Relaxed structures from a DFT study of Ga on Si's site next to Zn on Si's site in Si (Fd-3m)

They can include metastable forms, forms that only their symmetry keeps from distorting, and reference structures, such as a clean host or a free molecule. Many lattices were held, and may come from another functional. Learned potentials proposed many of the starting structures, and made any amorphous part.

A supercell with the defect (1 Ga, 214 Si and 1 Zn atoms, charge -1), relaxed in r2SCAN:
216
Lattice="16.3327 0 0 0 0 16.3327 0 -16.3327 0" pbc="T T T"
Si 0.68 -15.652 0.681
Si 6.131 -15.65 0.685
Si 11.573 -15.653 0.674
Si 3.404 -12.927 0.683
Si 8.848 -12.93 0.679
Si 14.291 -12.935 0.675
Si 0.682 -10.208 0.68
Si 6.124 -10.207 0.682
Si 11.569 -10.21 0.679
Si 3.402 -7.482 0.687
Si 8.845 -7.486 0.682
Si 14.289 -7.493 0.684
Si 0.68 -4.764 0.683
Si 6.121 -4.764 0.686
Si 11.566 -4.766 0.682
Si 3.403 -2.042 0.684
Si 8.846 -2.041 0.681
Si 14.291 -2.042 0.681
Si 4.765 -14.29 2.041
Si 10.21 -14.292 2.037
Si 15.652 -14.29 2.04
Si 2.044 -11.559 2.037
Si 7.486 -11.569 2.041
Si 12.93 -11.571 2.037
Si 4.764 -8.843 2.045
Si 10.208 -8.847 2.041
Si 15.652 -8.848 2.04
Si 7.482 -6.125 2.045
Si 12.929 -6.127 2.04
Si 4.759 -3.402 2.049
Si 10.197 -3.406 2.035
Si 15.652 -3.402 2.043
Si 2.041 -0.68 2.044
Si 7.487 -0.681 2.04
Si 12.929 -0.68 2.04
Si 2.042 -6.118 2.051
Si 8.842 -15.65 3.396
Si 14.292 -15.654 3.404
Si 3.404 -15.649 3.402
Si 0.683 -12.914 3.386
Si 6.123 -12.928 3.404
Si 11.569 -12.93 3.4
Si 3.401 -10.201 3.407
Si 8.845 -10.207 3.403
Si 14.289 -10.205 3.396
Si 0.678 -7.485 3.404
Si 6.117 -7.479 3.41
Si 11.567 -7.486 3.403
Si 8.841 -4.764 3.406
Si 14.287 -4.765 3.401
Si 3.387 -4.747 3.424
Si 0.677 -2.039 3.408
Si 6.125 -2.038 3.402
Si 11.55 -2.043 3.385
Si 2.039 -14.269 4.74
Si 15.654 -11.556 4.749
Si 12.905 -3.401 4.737
Si 10.193 -0.681 4.749
Si 7.486 -14.29 4.762
Si 12.929 -14.29 4.76
Si 4.763 -11.565 4.764
Si 10.208 -11.569 4.762
Si 2.042 -8.836 4.771
Si 7.482 -8.843 4.764
Si 12.93 -8.847 4.762
Si 4.754 -6.115 4.773
Si 10.204 -6.124 4.764
Si 15.652 -6.122 4.765
Si 2.027 -3.385 4.797
Si 7.478 -3.402 4.768
Si 4.765 -0.681 4.762
Si 15.651 -0.679 4.77
Si 11.546 -15.652 6.105
Si 0.699 -15.626 6.097
Si 6.125 -15.649 6.123
Si 3.404 -12.929 6.123
Si 8.845 -12.927 6.124
Si 14.292 -12.911 6.106
Si 0.68 -10.206 6.125
Si 6.12 -10.201 6.126
Si 11.566 -10.207 6.124
Si 3.385 -7.462 6.142
Si 8.84 -7.482 6.126
Si 14.287 -7.487 6.124
Si 11.567 -4.766 6.123
Si 0.636 -4.738 6.149
Si 6.103 -4.747 6.139
Si 14.258 -2.058 6.093
Si 3.385 -1.997 6.142
Si 8.844 -2.042 6.125
Si 15.66 -14.267 7.445
Si 12.903 -0.685 7.444
Si 4.788 -14.269 7.488
Si 10.204 -14.29 7.482
Si 2.042 -11.569 7.485
Si 7.49 -11.559 7.483
Si 12.93 -11.566 7.482
Si 10.199 -8.851 7.483
Si 4.756 -8.836 7.485
Si 15.652 -8.844 7.486
Si 2.023 -6.089 7.504
Si 7.476 -6.118 7.485
Si 12.907 -6.148 7.488
Si 4.73 -3.385 7.501
Si 10.208 -3.403 7.485
Si 15.562 -3.388 7.496
Si 7.484 -0.68 7.486
Si 2.037 -0.603 7.49
Si 14.285 -15.648 8.743
Zn 0.853 -2.213 8.675
Si 8.846 -15.652 8.847
Si 3.43 -15.626 8.828
Si 0.682 -12.933 8.845
Si 6.141 -12.914 8.845
Si 11.569 -12.931 8.843
Si 3.402 -10.206 8.847
Si 8.847 -10.208 8.846
Si 14.291 -10.208 8.847
Si 6.123 -7.485 8.849
Si 11.552 -7.503 8.845
Si 8.844 -4.764 8.847
Si 14.262 -4.791 8.83
Si 6.119 -2.039 8.85
Si 11.571 -2.044 8.846
Si 0.677 -7.481 8.85
Si 3.379 -4.738 8.891
Si 2.083 -14.267 10.2
Si 7.487 -14.29 10.208
Si 12.946 -14.309 10.178
Si 4.778 -11.556 10.206
Si 10.21 -11.57 10.207
Si 15.656 -11.57 10.204
Si 2.041 -8.844 10.208
Si 7.487 -8.848 10.208
Si 12.929 -8.847 10.208
Si 4.762 -6.122 10.208
Si 10.194 -6.139 10.207
Si 15.652 -6.116 10.208
Si 7.484 -3.402 10.208
Si 12.905 -3.442 10.203
Si 4.757 -0.679 10.209
Si 10.209 -0.684 10.204
Si 2.031 -3.388 10.298
Ga 15.522 -0.557 10.338
Si 6.123 -15.654 11.567
Si 11.591 -15.669 11.556
Si 0.784 -15.648 11.574
Si 14.307 -12.954 11.552
Si 3.422 -12.911 11.568
Si 8.853 -12.935 11.569
Si 0.681 -10.208 11.569
Si 6.131 -10.205 11.571
Si 11.574 -10.215 11.569
Si 3.403 -7.487 11.573
Si 8.843 -7.493 11.571
Si 14.293 -7.484 11.567
Si 0.697 -4.791 11.598
Si 6.126 -4.765 11.573
Si 11.548 -4.783 11.569
Si 3.434 -2.058 11.602
Si 14.278 -2.141 11.582
Si 8.846 -2.042 11.569
Si 4.767 -14.29 12.931
Si 10.224 -14.302 12.919
Si 15.682 -14.309 12.914
Si 2.045 -11.566 12.93
Si 7.49 -11.571 12.93
Si 12.942 -11.587 12.918
Si 10.211 -8.851 12.929
Si 4.766 -8.847 12.93
Si 15.652 -8.847 12.931
Si 7.487 -6.127 12.931
Si 12.929 -6.127 12.931
Si 10.205 -3.406 12.931
Si 7.487 -0.68 12.931
Si 12.941 -0.713 12.919
Si 2.039 -6.148 12.953
Si 4.79 -3.401 12.955
Si 15.657 -3.442 12.955
Si 2.084 -0.685 12.957
Si 3.423 -15.652 14.314
Si 8.853 -15.653 14.287
Si 14.304 -15.669 14.269
Si 0.685 -12.931 14.291
Si 6.127 -12.93 14.291
Si 11.575 -12.936 14.285
Si 3.404 -10.207 14.294
Si 8.848 -10.21 14.291
Si 14.291 -10.215 14.286
Si 0.682 -7.503 14.308
Si 6.124 -7.486 14.293
Si 11.569 -7.489 14.291
Si 3.404 -4.766 14.293
Si 8.846 -4.766 14.294
Si 14.291 -4.783 14.312
Si 0.682 -2.044 14.289
Si 6.143 -2.043 14.31
Si 11.566 -2.045 14.293
Si 7.49 -14.292 15.65
Si 12.941 -14.302 15.636
Si 10.212 -11.573 15.648
Si 12.931 -8.851 15.649
Si 2.046 -14.29 15.656
Si 4.766 -11.569 15.652
Si 15.653 -11.57 15.65
Si 2.044 -8.851 15.661
Si 7.486 -8.847 15.652
Si 4.763 -6.124 15.656
Si 10.208 -6.127 15.652
Si 15.653 -6.139 15.665
Si 2.042 -3.403 15.652
Si 7.493 -3.406 15.663
Si 12.929 -3.406 15.655
Si 4.778 -0.681 15.666
Si 10.208 -0.682 15.652
Si 15.656 -0.684 15.651
